Relaxed surfaces of Nb2CAs (P63/mmc)

Miller indices refer to the conventional cell with roughly a = 3.4 Å, c = 11.9 Å. A slab's termination, or an adsorbate's site, needn't be the most stable one. Unless it was free, the lattice is the bulk crystal's, which may come from another functional.

A (10-10) slab with O added as an adsorbate (12 As, 12 C, 24 Nb and 1 O atoms), relaxed in r2SCAN with the first 26 atoms held:
49
Lattice="6.6875 0 0 0 11.8769 0 0 0 24.4326" pbc="T T F"
As 1.672 2.969 6.027
As 5.016 2.969 6.027
Nb 0 1.265 7.351
Nb 3.344 1.265 7.351
Nb 0 4.674 7.351
Nb 3.344 4.674 7.351
C 1.672 0.066 8.05
C 5.016 0.066 8.05
C 1.672 5.873 8.05
C 5.016 5.873 8.05
Nb 0 6.932 9.088
Nb 3.344 6.932 9.088
Nb 0 10.883 9.088
Nb 3.344 10.883 9.088
As 0 2.969 9.166
As 3.344 2.969 9.166
As 1.672 8.908 9.753
As 5.016 8.908 9.753
Nb 1.672 1.188 10.094
Nb 5.016 1.188 10.094
Nb 1.672 4.75 10.094
Nb 5.016 4.75 10.094
C 0 0 10.966
C 3.344 0 10.966
C 0 5.938 10.966
C 3.344 5.938 10.966
Nb 1.673 7.133 11.812
Nb 5.015 7.133 11.812
Nb 1.655 10.67 11.828
Nb 5.033 10.67 11.828
As 1.676 2.976 12.183
As 5.011 2.976 12.183
Nb 0 0.991 12.849
Nb 3.344 0.992 12.831
Nb 3.344 4.95 12.841
As 0 8.895 12.807
As 3.344 8.906 12.754
Nb 0 4.978 12.868
C 1.664 6.061 13.835
C 5.023 6.061 13.835
C 1.643 11.79 13.857
C 5.044 11.79 13.857
Nb 3.344 7.219 14.584
Nb 0 10.547 14.613
Nb 3.344 10.611 14.559
Nb 0 6.986 15.079
As 1.75 8.952 15.947
As 4.938 8.952 15.947
O 0 6.026 16.489

A (10-10) slab (12 As, 12 C and 24 Nb atoms), relaxed in r2SCAN with the first 26 atoms held:
48
Lattice="6.6875 0 0 0 11.8769 0 0 0 24.4326" pbc="T T F"
As 1.672 2.969 6.027
As 5.016 2.969 6.027
Nb 0 1.265 7.351
Nb 3.344 1.265 7.351
Nb 0 4.674 7.351
Nb 3.344 4.674 7.351
C 1.672 0.066 8.05
C 5.016 0.066 8.05
C 1.672 5.873 8.05
C 5.016 5.873 8.05
Nb 0 6.932 9.088
Nb 3.344 6.932 9.088
Nb 0 10.883 9.088
Nb 3.344 10.883 9.088
As 0 2.969 9.166
As 3.344 2.969 9.166
As 1.672 8.908 9.753
As 5.016 8.908 9.753
Nb 1.672 1.188 10.094
Nb 5.016 1.188 10.094
Nb 1.672 4.75 10.094
Nb 5.016 4.75 10.094
C 0 0 10.966
C 3.344 0 10.966
C 0 5.938 10.966
C 3.344 5.938 10.966
Nb 1.672 7.127 11.839
Nb 5.016 7.127 11.839
Nb 1.671 10.688 11.838
Nb 5.016 10.688 11.838
As 1.672 2.97 12.181
As 5.015 2.97 12.181
Nb 0 0.993 12.846
Nb 3.344 0.993 12.845
Nb 0 4.947 12.845
Nb 3.344 4.947 12.846
As 0 8.906 12.767
As 3.344 8.908 12.766
C 1.671 6.007 13.885
C 5.016 6.007 13.885
C 1.672 11.808 13.882
C 5.015 11.808 13.882
Nb 0 7.204 14.584
Nb 3.344 7.206 14.584
Nb 0 10.612 14.582
Nb 3.344 10.611 14.584
As 1.671 8.908 15.903
As 5.016 8.908 15.903
